Relaxed structures from a DFT study of randomly placed O atoms on C sites in TiC (Fm-3m); 12.0 per 100 lattice sites, or 24% of the C sites

They can include metastable forms, forms that only their symmetry keeps from distorting, and reference structures, such as a clean host or a free molecule. Many lattices were held, and may come from another functional. Learned potentials proposed many of the starting structures, and made any amorphous part.

A periodic cell (79 C, 25 O and 104 Ti atoms), relaxed in PBEsol with the lattice free:
208
Lattice="6.4368 -8.5778 6.4411 -10.7208 -6.4295 -0.0019 4.2885 -6.4327 -10.7314" pbc="T T T"
Ti -6.404 -12.83 -10.717
C -4.266 -14.987 -8.592
O -2.108 -12.886 -8.591
O -0.011 -10.778 -8.618
C -4.287 -10.729 -8.596
Ti -2.211 -10.67 -8.587
Ti 2.193 -10.704 -8.586
C -2.137 -8.59 -8.588
C 2.123 -8.562 -8.592
Ti 4.3 -8.562 -8.592
C 4.289 -6.417 -8.593
Ti -4.325 -12.86 -8.504
Ti 0.109 -12.848 -8.451
Ti -0.015 -8.511 -8.531
Ti 2.151 -6.49 -8.539
Ti -2.141 -17.191 -6.454
Ti 6.414 -12.868 -6.451
Ti -2.157 -8.577 -6.475
Ti 2.163 -8.576 -6.476
Ti 4.286 -6.435 -6.467
C -0.002 -17.119 -6.437
Ti -4.345 -15.013 -6.445
O -2.123 -14.985 -6.438
Ti 0.112 -14.999 -6.436
C 2.132 -15.008 -6.427
C -4.283 -12.868 -6.443
C -0.003 -12.874 -6.44
Ti 2.181 -12.854 -6.424
C 4.292 -12.863 -6.44
Ti -2.157 -12.803 -6.389
C -6.446 -10.701 -6.445
Ti -4.285 -10.705 -6.424
C -2.138 -10.727 -6.449
Ti 0.009 -10.712 -6.393
C 2.143 -10.706 -6.434
Ti 4.281 -10.722 -6.441
C 6.439 -10.712 -6.434
C -4.296 -8.58 -6.434
C 0 -8.582 -6.443
C 4.286 -8.569 -6.417
Ti -0.006 -6.437 -6.441
C 2.156 -6.423 -6.449
Ti 2.152 -4.336 -6.4
Ti 0.027 -17.2 -4.37
Ti -0.002 -12.832 -4.353
Ti 8.577 -12.824 -4.367
Ti -6.435 -10.679 -4.356
Ti 6.425 -10.739 -4.359
Ti 0 -8.565 -4.397
Ti 0.058 -4.362 -4.379
C -0.007 -19.293 -4.278
Ti 2.154 -19.253 -4.304
C 2.139 -17.153 -4.283
Ti 4.247 -17.155 -4.293
O 6.448 -17.183 -4.304
C -2.138 -17.142 -4.307
C -4.294 -15.008 -4.291
Ti -2.244 -15.005 -4.317
O -0.022 -15.008 -4.3
Ti 2.203 -15.005 -4.295
C 4.3 -15.015 -4.284
O 8.606 -14.997 -4.271
Ti 6.362 -14.942 -4.287
Ti -4.267 -12.851 -4.31
C -2.138 -12.873 -4.292
C 2.13 -12.861 -4.279
Ti 4.29 -12.858 -4.297
C 6.446 -12.879 -4.279
Ti 2.142 -10.772 -4.294
C -4.297 -10.723 -4.282
Ti -2.144 -10.749 -4.291
C 0.006 -10.703 -4.284
C 4.288 -10.707 -4.268
C -6.437 -8.588 -4.297
Ti -4.32 -8.583 -4.283
O -2.101 -8.562 -4.282
O 2.106 -8.564 -4.28
Ti 4.349 -8.631 -4.303
C -4.266 -6.428 -4.281
Ti -2.115 -6.446 -4.287
C 0 -6.445 -4.28
Ti 2.088 -6.388 -4.294
O 4.271 -6.435 -4.274
C 2.146 -4.285 -4.293
Ti -2.146 -17.14 -2.322
O -2.102 -15.069 -2.192
C 6.458 -15.014 -2.165
C -4.291 -12.868 -2.15
O -0.009 -12.914 -2.156
Ti -2.199 -12.822 -2.166
O -6.47 -10.737 -2.159
Ti -4.255 -10.747 -2.164
C -2.135 -10.726 -2.157
Ti -0.004 -10.702 -2.183
Ti 4.237 -10.717 -2.201
C -8.584 -8.588 -2.161
O 0.002 -8.582 -2.171
Ti -6.425 -8.541 -2.151
Ti 0.001 -6.453 -2.161
Ti -4.279 -6.432 -2.215
C -2.138 -6.437 -2.151
C 2.142 -6.437 -2.16
O 0.008 -4.308 -2.191
Ti 2.151 -4.314 -2.159
Ti 0.066 -19.342 -2.14
O -0.077 -17.081 -2.148
Ti 2.185 -17.142 -2.138
C 2.122 -15.008 -2.15
Ti 4.281 -15.024 -2.144
Ti -4.344 -14.948 -2.133
Ti 2.196 -12.876 -2.146
Ti 6.372 -12.925 -2.125
C 4.299 -12.849 -2.124
O 8.577 -12.779 -2.135
C 2.145 -10.716 -2.136
O 6.511 -10.725 -2.103
C -4.283 -8.577 -2.122
Ti -2.203 -8.585 -2.074
Ti 2.217 -8.563 -2.084
C 4.289 -8.582 -2.144
Ti 4.295 -6.472 -2.081
C -6.435 -6.443 -2.125
Ti -2.197 -4.29 -2.097
Ti 0.004 -2.06 -2.087
Ti 0.119 -14.984 -2.027
O -2.179 -17.151 -0.069
Ti -6.461 -6.414 -0.097
Ti -4.32 -4.303 -0.077
C -4.277 -15.044 -0.003
C -0.005 -15.016 -0.027
Ti 2.173 -15.013 0.036
C 4.294 -15 0.018
Ti -4.281 -12.852 0.01
C -2.135 -12.885 -0.022
Ti 4.288 -12.929 -0.043
C 2.162 -12.847 0.015
C 6.439 -12.838 0
C -4.301 -10.702 -0.003
Ti -2.132 -10.735 0.002
C 0.023 -10.724 -0.016
Ti 2.077 -10.731 -0.047
O 4.337 -10.741 0.042
Ti 6.438 -10.731 0.011
Ti -4.299 -8.658 -0.046
Ti -8.586 -8.64 -0.03
C -6.431 -8.566 0.015
C -2.155 -8.572 -0.009
C 2.145 -8.598 -0.01
Ti 4.295 -8.531 0.027
O -8.554 -6.427 0.006
Ti -2.09 -6.422 -0.004
C -0.013 -6.429 -0.025
Ti 2.125 -6.419 -0.001
C 4.291 -6.436 -0.009
C -6.418 -4.3 0.014
C -2.159 -4.279 -0.01
C 2.138 -4.287 -0.028
Ti -2.084 -2.201 0
C -0.007 -2.14 -0.018
Ti 0.068 -17.152 0.058
Ti -2.153 -14.952 0.067
Ti 0.002 -12.866 0.066
Ti -6.433 -10.749 0.054
Ti 0.003 -8.579 0.064
O -4.356 -6.396 0.065
Ti 0.014 -4.295 0.067
C -2.15 -15.028 2.131
Ti -4.275 -14.934 2.143
C -4.288 -12.858 2.147
C 0.02 -12.855 2.139
Ti 2.09 -12.924 2.149
O 4.314 -12.834 2.15
O 6.377 -10.764 2.144
C -6.426 -10.693 2.137
C -2.139 -10.712 2.144
Ti -6.528 -8.642 2.076
Ti -2.096 -8.579 2.136
C 0.006 -8.587 2.137
Ti 2.131 -8.516 2.139
C -2.17 -6.43 2.145
C -0.007 -4.286 2.135
Ti -2.092 -17.179 2.204
Ti -0.002 -15.025 2.153
Ti -2.131 -12.86 2.157
Ti -4.27 -10.784 2.164
Ti -0.052 -10.727 2.164
O 2.229 -10.744 2.16
C 4.291 -8.597 2.157
O -4.319 -8.491 2.175
Ti 0.007 -6.422 2.164
C 2.148 -6.442 2.151
Ti 4.28 -6.426 2.155
Ti 2.128 -4.305 2.16
Ti 4.309 -10.61 2.254
Ti -2.138 -14.996 4.229
C -4.276 -15.02 4.313
Ti -4.263 -12.876 4.287
C -2.142 -12.875 4.299
Ti 0.001 -12.863 4.28
C 2.166 -12.862 4.304
Ti -2.129 -10.725 4.287
C 0.02 -10.719 4.289
Ti 2.134 -10.708 4.296
C 4.296 -10.718 4.288
Ti 0.006 -8.579 4.287
C 2.158 -8.595 4.318
Ti 4.275 -8.551 4.27
C 4.292 -6.431 4.305

A periodic cell (79 C, 25 O and 104 Ti atoms), relaxed in PBEsol with the lattice free:
208
Lattice="-10.7285 0.0037 -6.4298 -4.2956 8.5858 8.5749 4.2893 8.5819 -8.5741" pbc="T T T"
Ti -4.428 8.476 -12.868
C -6.431 8.567 -12.867
O -4.252 8.631 -10.804
C -8.578 4.295 -10.711
Ti -8.572 6.429 -10.703
C -6.427 6.437 -10.717
Ti -4.309 6.371 -10.716
Ti -6.488 8.595 -10.71
C -0.023 8.58 -10.723
Ti -8.568 10.699 -10.703
C -6.427 10.734 -10.724
Ti -4.362 10.813 -10.65
Ti -2.075 8.514 -10.644
Ti -8.621 4.297 -8.575
O -6.429 4.276 -8.58
C -8.592 6.442 -8.57
C -4.289 6.428 -8.58
Ti -6.439 6.476 -8.576
Ti -2.131 6.46 -8.598
Ti -8.514 8.589 -8.554
C -6.435 8.578 -8.582
C -2.15 8.573 -8.578
Ti 0.015 8.586 -8.599
C 2.148 8.58 -8.566
C -8.597 10.737 -8.586
Ti -6.449 10.733 -8.567
C -4.268 10.733 -8.596
C -6.442 12.893 -8.593
Ti -4.314 8.577 -8.545
Ti -2.14 10.639 -8.542
Ti -8.56 12.889 -8.517
Ti -8.598 2.226 -6.48
C -4.278 4.293 -6.457
Ti -2.252 8.601 -6.53
C -10.709 2.136 -6.42
C -6.445 2.14 -6.42
Ti -2.193 4.207 -6.435
C -8.573 4.275 -6.436
Ti -6.437 4.286 -6.399
Ti -8.571 6.436 -6.444
C -6.428 6.432 -6.43
Ti -4.357 6.432 -6.419
Ti 0.1 6.44 -6.419
C 2.127 6.431 -6.434
O -2.121 6.504 -6.356
C -8.6 8.588 -6.424
Ti -6.441 8.592 -6.437
C -4.275 8.584 -6.435
O -0.05 8.577 -6.374
Ti 2.189 8.587 -6.441
Ti -8.571 10.732 -6.424
C -6.43 10.731 -6.429
Ti -4.363 10.736 -6.438
O -2.121 10.712 -6.429
Ti 0.103 10.74 -6.425
C 2.143 10.744 -6.424
C -8.599 12.891 -6.441
Ti -6.43 12.873 -6.426
C -4.273 12.88 -6.43
Ti -2.24 12.945 -6.384
O -10.717 15.044 -6.435
Ti -8.533 14.959 -6.435
C -6.45 15.038 -6.416
Ti -6.378 2.195 -4.367
Ti -10.653 6.372 -4.365
O -8.526 2.078 -4.269
C -4.314 2.13 -4.286
Ti -10.776 2.16 -4.294
C -10.732 4.308 -4.279
Ti -8.591 4.32 -4.293
C -6.445 4.28 -4.278
Ti -4.29 4.301 -4.272
C -2.143 4.327 -4.295
C -8.598 6.445 -4.272
Ti -6.445 6.427 -4.338
C -4.279 6.442 -4.278
Ti -2.146 6.357 -4.29
C -0.016 6.455 -4.294
O -10.741 8.542 -4.282
Ti -8.508 8.582 -4.341
C -6.446 8.57 -4.271
Ti -4.336 8.585 -4.293
O -2.118 8.59 -4.282
Ti 0.09 8.593 -4.257
C 2.137 8.591 -4.281
C -8.596 10.708 -4.271
Ti -6.442 10.749 -4.299
C -4.269 10.734 -4.286
C -0.008 10.731 -4.299
Ti -10.721 10.775 -4.292
Ti -2.137 10.78 -4.312
Ti -4.297 12.827 -4.276
C -10.742 12.872 -4.286
Ti -8.593 12.879 -4.311
C -6.434 12.893 -4.289
C -2.14 12.867 -4.301
Ti -10.755 15 -4.25
C -8.586 15.037 -4.291
Ti -6.483 14.953 -4.289
O -4.324 15.059 -4.28
Ti 0.002 4.288 -4.234
Ti -0.046 12.862 -4.221
Ti -6.463 4.274 -2.228
C -0.006 4.314 -2.151
O -10.713 6.475 -2.19
O -2.15 6.501 -2.172
O -0.055 8.581 -2.167
O -2.129 10.643 -2.206
Ti -8.578 10.81 -2.203
Ti -10.741 12.869 -2.171
C -0.005 12.863 -2.153
C -6.437 15.045 -2.152
Ti -0.008 15.03 -2.153
O -6.469 2.148 -2.137
Ti -0.01 2.15 -2.14
Ti -4.24 2.154 -2.144
C -2.158 2.162 -2.143
Ti -10.685 4.249 -2.141
Ti -2.145 4.241 -2.135
C -8.579 4.286 -2.141
C -4.309 4.299 -2.127
Ti -8.564 6.346 -2.135
O -6.457 6.405 -2.127
Ti -4.339 6.441 -2.143
Ti 0.064 6.393 -2.134
C -12.86 8.571 -2.139
O -8.625 8.571 -2.141
C -4.302 8.583 -2.145
Ti -10.794 8.671 -2.06
Ti -6.4 8.655 -2.141
C -10.719 10.715 -2.137
C -6.452 10.721 -2.14
Ti -4.339 10.726 -2.149
Ti 0.081 10.78 -2.148
C -8.597 12.873 -2.125
Ti -6.427 12.876 -2.149
C -4.284 12.881 -2.142
Ti -2.162 12.939 -2.136
Ti -4.285 15.017 -2.115
C -2.154 15.01 -2.139
Ti -2.286 8.591 -2.044
Ti -4.247 4.296 -0.07
Ti -0.074 0.07 -0.006
Ti -2.149 2.144 -0.016
C -4.317 2.151 0.015
Ti -8.631 4.3 0.004
O -6.413 4.288 0.028
C -2.161 4.309 0.003
Ti -0.003 4.293 -0.017
C -12.88 6.448 -0.007
Ti -10.737 6.443 0.038
C -8.58 6.447 -0.018
C -4.301 6.424 0.009
Ti -2.154 6.457 0.001
C -0.012 6.455 0.008
Ti -8.571 8.518 0.028
Ti -12.909 8.587 -0.011
C -10.726 8.598 0
C -6.467 8.578 -0.017
Ti -4.311 8.59 0.003
C -2.143 8.58 -0.003
Ti 0.004 8.593 -0.025
C -12.868 10.741 0.027
Ti -10.795 10.7 0.013
O -8.608 10.733 -0.011
Ti -6.401 10.732 0.002
C -0.014 10.719 -0.005
C -4.3 10.751 0.006
Ti -0.013 12.816 -0.01
Ti -8.515 12.944 0.007
C -6.449 12.883 0.023
Ti -4.294 12.87 -0.043
C -2.139 12.876 -0.007
C -4.29 15.02 0.024
Ti -2.188 15.022 0
Ti -6.429 6.492 0.057
Ti -2.163 10.722 0.052
Ti -2.073 4.234 2.06
O -4.279 4.259 2.142
Ti -8.591 6.447 2.111
C -6.434 6.417 2.143
Ti -4.34 6.506 2.135
Ti -10.662 8.592 2.099
C -8.602 8.588 2.146
Ti -6.443 8.598 2.144
Ti -2.21 8.641 2.138
C -2.154 10.726 2.135
C -6.444 10.753 2.138
Ti -2.109 12.867 2.139
O -2.132 6.416 2.155
O -12.891 8.577 2.217
C -4.288 8.584 2.15
Ti -8.576 10.73 2.171
Ti -4.305 10.688 2.157
O -4.307 12.942 2.151
O -2.153 4.349 4.231
Ti -6.395 6.449 4.283
C -4.281 6.434 4.285
O -10.777 8.63 4.316
Ti -8.507 8.632 4.295
C -6.457 8.582 4.291
Ti -4.312 8.605 4.301
Ti -6.425 10.732 4.294
C -4.296 10.74 4.281
Ti -2.171 10.744 4.283
Ti -2.232 6.502 4.356
Ti -6.436 8.585 6.436
C -4.289 8.582 6.451

A periodic cell (79 C, 25 O and 104 Ti atoms), relaxed in PBEsol with the lattice free:
208
Lattice="-0.0044 -8.5787 8.5747 -4.2841 8.5754 8.5736 -12.8699 -2.1518 -2.1443" pbc="T T T"
Ti -12.86 -4.298 0.009
C -8.562 -2.153 -0.011
C -12.878 -2.148 -0.013
Ti -10.749 -2.146 -0.003
Ti -8.596 -0.053 -0.009
Ti -4.297 -0.023 -0.01
Ti -12.869 -0.009 0.052
C -12.856 -4.309 2.142
C -8.558 -4.298 2.141
Ti -10.741 -4.243 2.147
C -10.713 -2.158 2.143
Ti -8.616 -2.161 2.142
C -2.166 -2.14 2.145
C -12.879 -0.001 2.137
C -8.56 -0.005 2.137
O -4.334 -0.033 2.122
Ti -2.083 -0.01 2.142
Ti -6.526 0.059 2.052
C -6.437 2.124 2.148
Ti -4.236 -2.212 2.161
Ti -12.863 -2.148 2.157
O -6.42 -2.128 2.16
Ti -10.723 -0.012 2.151
Ti -12.814 2.134 2.161
Ti -8.604 2.161 2.184
O -6.437 -4.257 4.249
Ti -6.435 2.128 4.197
C -12.869 -6.45 4.296
Ti -10.743 -6.436 4.307
C -8.579 -6.45 4.281
Ti -12.856 -4.294 4.271
C -10.713 -4.3 4.282
Ti -8.632 -4.284 4.287
Ti -4.236 -4.289 4.294
C -2.139 -4.3 4.3
Ti -0.055 -4.28 4.287
C -12.861 -2.149 4.294
Ti -10.736 -2.139 4.285
C -8.547 -2.142 4.284
C -4.31 -2.141 4.289
Ti -2.127 -2.142 4.284
Ti -12.86 0.006 4.282
C -10.71 -0.003 4.285
Ti -8.641 -0.009 4.295
O -6.41 -0.011 4.252
Ti -4.227 -0.018 4.344
C -2.156 0.003 4.278
Ti -15.011 2.132 4.309
C -12.881 2.147 4.289
Ti -10.724 2.142 4.289
C -8.553 2.14 4.294
C -4.309 2.134 4.294
Ti -2.129 2.081 4.292
Ti -12.866 4.229 4.296
Ti -8.595 4.292 4.293
O -6.415 4.25 4.305
Ti -6.435 -2.144 4.371
O -12.898 -8.555 6.427
Ti -10.694 -8.605 6.427
C -8.591 -8.582 6.413
Ti -12.808 -6.405 6.42
C -10.743 -6.436 6.437
Ti -8.593 -6.41 6.402
C -6.442 -6.438 6.418
Ti -4.295 -6.381 6.411
C -2.152 -6.44 6.446
Ti -10.722 -4.275 6.402
C -8.579 -4.298 6.442
C -4.29 -4.299 6.443
Ti -2.137 -4.29 6.396
C -15.008 -2.158 6.437
Ti -12.849 -2.154 6.379
C -10.73 -2.157 6.445
Ti -8.59 -2.156 6.417
Ti -4.275 -2.167 6.395
C -6.419 -2.142 6.423
Ti -14.948 -0.069 6.429
C -12.884 -0.005 6.449
Ti -10.727 -0.008 6.435
C -8.556 0.019 6.44
C -4.297 0.008 6.428
Ti -2.132 0.001 6.431
O -15.037 2.115 6.422
O -6.427 2.141 6.423
Ti -12.805 2.152 6.418
C -10.711 2.159 6.448
Ti -8.63 2.158 6.361
Ti -4.235 2.156 6.366
C -2.165 2.163 6.436
Ti -15.017 4.331 6.414
C -12.866 4.281 6.43
Ti -10.721 4.291 6.385
C -8.568 4.279 6.441
C -4.286 4.275 6.43
Ti -8.569 6.391 6.419
Ti -6.509 -8.571 6.466
C -12.882 -4.301 6.46
Ti -6.444 -4.285 6.486
C -2.152 -2.155 6.458
Ti -6.43 -0.046 6.499
Ti -6.43 4.333 6.491
Ti -12.868 6.413 6.465
Ti -2.076 -2.058 8.499
Ti -12.877 0.047 8.516
Ti -8.56 -0.049 8.509
Ti -10.705 6.481 8.513
C -10.733 -8.575 8.568
C -6.449 -8.58 8.568
C -2.161 -8.57 8.571
Ti -10.756 -6.518 8.573
Ti -6.396 -6.451 8.566
Ti -2.218 -6.517 8.559
C -12.881 -6.434 8.57
O -8.623 -6.41 8.562
C -4.296 -6.445 8.57
Ti -12.873 -4.395 8.579
O -14.986 -4.318 8.553
O -10.763 -4.287 8.576
C -6.441 -4.296 8.571
Ti -4.354 -4.335 8.578
O -2.153 -4.275 8.629
Ti -8.527 -4.239 8.573
O -12.857 -2.165 8.637
O -4.237 -2.15 8.599
Ti -15.083 -2.106 8.566
Ti -10.651 -2.087 8.582
C -8.581 -2.143 8.585
Ti -6.482 -2.14 8.576
C -15.005 -0.018 8.568
C -10.719 -0.002 8.589
C -6.427 0.01 8.578
Ti -4.293 -0.018 8.561
Ti -15.024 2.119 8.575
C -12.864 2.123 8.58
Ti -10.762 2.078 8.578
O -8.536 2.134 8.581
O -4.327 2.124 8.556
C -14.999 4.258 8.573
Ti -12.936 4.283 8.566
O -10.693 4.288 8.623
Ti -8.512 4.349 8.568
C -6.427 4.26 8.563
Ti -4.349 4.356 8.567
C -8.591 6.432 8.582
C -4.275 6.423 8.577
Ti -6.432 6.452 8.58
Ti -4.285 8.53 8.574
Ti -6.445 2.128 8.676
C -10.727 -6.431 10.705
Ti -4.29 -6.398 10.732
C -2.154 -6.424 10.712
Ti -2.155 -4.382 10.712
C -12.88 -4.291 10.698
C -8.582 -4.289 10.709
Ti -6.442 -4.304 10.661
C -4.279 -4.298 10.718
C -15.002 -2.158 10.711
Ti -12.859 -2.248 10.712
Ti -8.57 -2.2 10.734
C -10.741 -2.134 10.716
C -6.419 -2.147 10.732
Ti -15.059 -0.078 10.713
O -12.844 -0.021 10.737
Ti -10.729 0.008 10.655
Ti -6.372 -0.011 10.66
C -4.289 -0.017 10.708
O -14.988 2.114 10.678
C -10.716 2.145 10.712
C -6.438 2.121 10.704
Ti -12.808 2.209 10.729
Ti -10.709 4.208 10.697
C -8.591 4.288 10.716
Ti -6.415 4.289 10.722
C -4.269 4.276 10.708
Ti -10.713 -4.293 10.764
Ti -15.017 -4.237 10.785
Ti -4.346 -2.18 10.785
O -8.607 0.009 10.766
Ti -8.588 2.201 10.786
Ti -4.284 2.153 10.772
O -2.178 -4.282 12.844
C -4.289 -2.162 12.846
O -12.844 -2.096 12.805
C -14.996 -0.003 12.85
O -10.713 0.012 12.849
C -15.007 -4.305 12.85
C -10.729 -4.277 12.863
Ti -4.302 -4.285 12.864
Ti -10.656 -2.176 12.863
Ti -15.072 -2.149 12.861
C -8.583 -2.126 12.858
Ti -6.46 -2.128 12.867
Ti -8.575 -0.008 12.895
O -6.478 -0.027 12.862
Ti -4.265 -0.024 12.859
Ti -12.949 0.07 12.918
Ti -10.71 2.129 12.867
C -8.587 2.118 12.858
C -4.281 2.141 12.859
Ti -6.435 2.163 12.858
C -15.018 -2.155 14.996
C -6.444 -2.151 14.99
Ti -4.297 -2.154 14.992
C -10.729 -2.142 15.004
O -8.581 -0.005 14.979
Ti -6.367 -0.009 15.046
C -4.298 0.007 15.007
Ti -4.292 2.146 14.96
